Relaxed structures: VSn2

Films of VSn2 were cut with (0001) or (11-20) faces. Each has the bulk's composition, and bare surfaces. Indices refer to the conventional cell of the ordered crystal (P6422). On the hexagonal axes of the simpler crystal in which V and Sn aren't told apart, (0001) is of the type {0001} and (11-20) is of the type {10-10}. The in-plane lattice was held at the bulk's, and all atoms relaxed.

The (0001) surface of VSn2 (P6422), 12.1 Å film, spin-polarized, relaxed in PBEsol (doubtful):
15
Lattice="5.2161 0 0 -2.608 4.5172 0 0 0 22.7168" pbc="T T F"
Sn -0.056 1.55 6.311
Sn 2.664 2.967 6.311
V 2.608 0 6.667
Sn 1.286 0.795 8.908
Sn 1.322 3.723 8.908
V -1.304 2.259 8.956
Sn 3.876 0.774 11.358
V 1.304 2.259 11.358
Sn -1.268 3.743 11.358
V 2.608 0 13.761
Sn 0.045 1.511 13.809
Sn 2.563 3.006 13.809
V -1.304 2.259 16.05
Sn 1.37 0.727 16.406
Sn 1.238 3.79 16.406

The (11-20) surface of VSn2 (P6422), 11.3 Å film, spin-polarized, relaxed in PBEsol (doubtful):
39
Lattice="7.2878 0 0 0 9.0345 0 0 0 23.4316" pbc="T T F"
Sn 2.033 3.021 6.349
Sn 2.825 6.013 6.349
V 2.429 0 6.748
Sn 4.908 0.777 7.445
Sn 7.239 8.258 7.445
Sn 4.748 3.775 7.736
Sn 0.11 5.259 7.736
V 7.197 2.272 8.021
V 4.95 6.762 8.021
Sn 2.526 1.619 9.032
Sn 2.333 7.415 9.032
V 2.429 4.517 9.148
Sn 0.033 0.698 10.374
V 4.894 2.259 10.396
Sn 7.284 3.761 10.394
Sn 4.862 5.273 10.394
V 7.252 6.775 10.396
Sn 4.825 8.336 10.374
V 2.429 0 11.716
Sn 2.429 2.958 11.716
Sn 2.429 6.077 11.716
V 7.252 2.259 13.035
Sn 4.862 3.761 13.038
Sn 7.284 5.273 13.038
V 4.894 6.775 13.035
Sn 4.825 0.698 13.057
Sn 0.033 8.336 13.057
V 2.429 4.517 14.284
Sn 2.333 1.619 14.4
Sn 2.526 7.415 14.4
V 4.95 2.272 15.411
V 7.197 6.762 15.411
Sn 0.11 3.775 15.696
Sn 4.748 5.259 15.696
Sn 7.239 0.777 15.986
Sn 4.908 8.258 15.986
V 2.429 0 16.683
Sn 2.825 3.021 17.082
Sn 2.033 6.013 17.082

The (11-20) surface of VSn2 (P6422), 11.3 Å film, spin-polarized, relaxed in r2SCAN (doubtful):
39
Lattice="7.4003 0 0 0 9.1089 0 0 0 23.4316" pbc="T T F"
Sn 2.066 3.096 6.209
Sn 2.868 6.012 6.209
V 2.467 0 6.726
Sn 4.99 0.815 7.338
Sn 7.344 8.293 7.338
Sn 4.794 3.86 7.592
Sn 0.139 5.249 7.592
V 7.347 2.276 7.916
V 4.986 6.833 7.916
Sn 2.579 1.678 8.956
Sn 2.355 7.431 8.956
V 2.467 4.554 9.133
Sn 0.06 0.677 10.335
Sn 7.399 3.792 10.348
Sn 4.935 5.317 10.348
Sn 4.874 8.432 10.335
V 4.952 2.29 10.385
V 7.382 6.819 10.385
V 2.467 0 11.716
Sn 2.467 2.968 11.716
Sn 2.467 6.141 11.716
V 7.382 2.29 13.046
V 4.952 6.819 13.046
Sn 4.874 0.677 13.096
Sn 4.935 3.792 13.083
Sn 7.399 5.317 13.083
Sn 0.06 8.432 13.096
V 2.467 4.554 14.299
Sn 2.355 1.678 14.476
Sn 2.579 7.431 14.476
V 4.986 2.276 15.515
V 7.347 6.833 15.515
Sn 0.139 3.86 15.84
Sn 4.794 5.249 15.84
Sn 7.344 0.815 16.093
Sn 4.99 8.293 16.093
V 2.467 0 16.705
Sn 2.868 3.096 17.222
Sn 2.066 6.012 17.222
